Relaxed crystal structures

TlFe3Te3 (P63/m), relaxed in PBE:
{"group": "P6_3/m", "cell": {"a": 9.483, "c": 4.24}, "sites": [["Tl", "2d", "2/3", "1/3", 0.25], ["Fe", "6h", 0.1606, 0.0194, 0.25], ["Te", "6h", 0.3025, 0.3448, 0.25]]}
